Relaxed structures: P41212 TeO2(100) on P2/c ScTaO4(010)

2 cells of TeO2(100) on 3 of ScTaO4(010), with [010] along [100]; the film is strained by +2.0% and −0.6% in the plane and −0.6% along its normal. The learned potential PET-MAD placed the film on the substrate, for up to three pairs of terminations. DFT then relaxed up to 6 Å on each side of the interface, with the rest of the substrate held and the rest of the film rigid, and the same atoms of each slab alone.

The strained slab of P41212 TeO2(100) alone (64 O and 32 Te atoms), relaxed in r2SCAN+rVV10:
96
Lattice="4.8034 0 0 0.3896 15.3203 0 0 0 32" pbc="T T F"
Te 2.567 4 6.746
Te 2.762 11.661 6.745
O 4.061 5.082 6.945
O 4.257 12.742 6.945
O 3.145 2.387 7.448
O 3.341 10.048 7.448
O 0.845 7.308 7.63
O 1.04 14.968 7.63
O 1.556 4.488 8.288
O 1.752 12.149 8.288
Te 0.259 5.966 8.683
Te 0.454 13.626 8.684
Te 4.697 1.862 8.927
Te 4.892 9.522 8.926
O 3.539 0.503 9.529
O 3.735 8.163 9.53
O 4.103 3.337 9.967
O 4.298 10.996 9.967
O 1.821 6.309 10.059
O 2.016 13.969 10.059
O 1.141 1.487 10.554
O 1.336 9.147 10.554
Te 2.229 0.056 11.15
Te 2.423 7.716 11.15
Te 2.593 3.891 11.327
Te 2.788 11.551 11.327
O 3.735 5.291 11.891
O 3.93 12.951 11.891
O 3.103 2.433 12.431
O 0.779 7.259 12.389
O 3.298 10.093 12.431
O 0.974 14.92 12.389
O 1.289 4.347 12.97
O 1.484 12.007 12.97
Te 0.233 5.828 13.511
Te 0.428 13.488 13.511
Te 4.685 1.977 13.744
Te 4.879 9.637 13.744
O 3.565 0.547 14.308
O 3.76 8.207 14.308
O 1.891 6.306 14.749
O 2.086 13.966 14.749
O 4.162 3.472 14.792
O 4.356 11.132 14.792
O 1.177 1.549 15.347
O 1.372 9.209 15.347
Te 2.237 0.069 15.887
Te 2.432 7.729 15.887
Te 2.584 3.916 16.11
Te 2.779 11.576 16.11
O 3.68 5.357 16.689
O 3.875 13.018 16.689
O 0.779 7.259 17.134
O 0.974 14.92 17.134
O 3.103 2.433 17.176
O 3.298 10.093 17.176
O 1.289 4.347 17.715
O 1.484 12.007 17.715
Te 0.233 5.828 18.257
Te 0.428 13.488 18.257
Te 4.685 1.977 18.489
Te 4.879 9.637 18.489
O 3.565 0.547 19.053
O 3.76 8.207 19.053
O 4.162 3.472 19.537
O 1.891 6.306 19.494
O 4.356 11.132 19.537
O 2.086 13.966 19.494
O 1.118 1.489 20.163
O 1.313 9.149 20.163
Te 2.213 0.035 20.691
Te 2.408 7.695 20.691
Te 2.579 3.885 20.855
Te 2.774 11.545 20.855
O 3.694 5.29 21.493
O 3.889 12.95 21.493
O 3.213 2.428 21.865
O 3.408 10.088 21.865
O 0.835 7.081 21.96
O 1.03 14.742 21.96
O 1.282 4.232 22.508
O 1.477 11.892 22.508
Te 0.207 5.668 23.088
Te 0.402 13.329 23.088
Te 4.616 2.094 23.376
Te 4.811 9.754 23.376
O 3.163 0.733 23.735
O 3.358 8.393 23.735
O 4.078 3.525 24.353
O 4.273 11.185 24.353
O 1.863 6.155 24.469
O 2.058 13.816 24.469
O 0.685 1.127 25.163
O 0.88 8.787 25.163
Te 2.23 0.082 25.277
Te 2.425 7.742 25.277
